Relaxed crystal structures

Mg2SiN4 (P-4), relaxed in r2SCAN:
{"group": "P-4", "cell": {"a": 3.983, "c": 5.394}, "sites": [["Si", "1a", 0, 0, 0], ["Mg", "1b", 0, 0, 0.5], ["Mg", "1c", 0.5, 0.5, 0], ["N", "4h", 0.329, 0.0875, 0.2031]]}

SiBr2Cl (C2/m), relaxed in r2SCAN:
{"group": "C2/m", "cell": {"a": 6.611, "b": 11.728, "c": 7.462, "beta": 105.61}, "sites": [["Si", "4i", 0.047, 0, 0.1623], ["Br", "8j", 0.2334, 0.1539, 0.2635], ["Cl", "4i", 0.2192, 0, 0.7495]]}
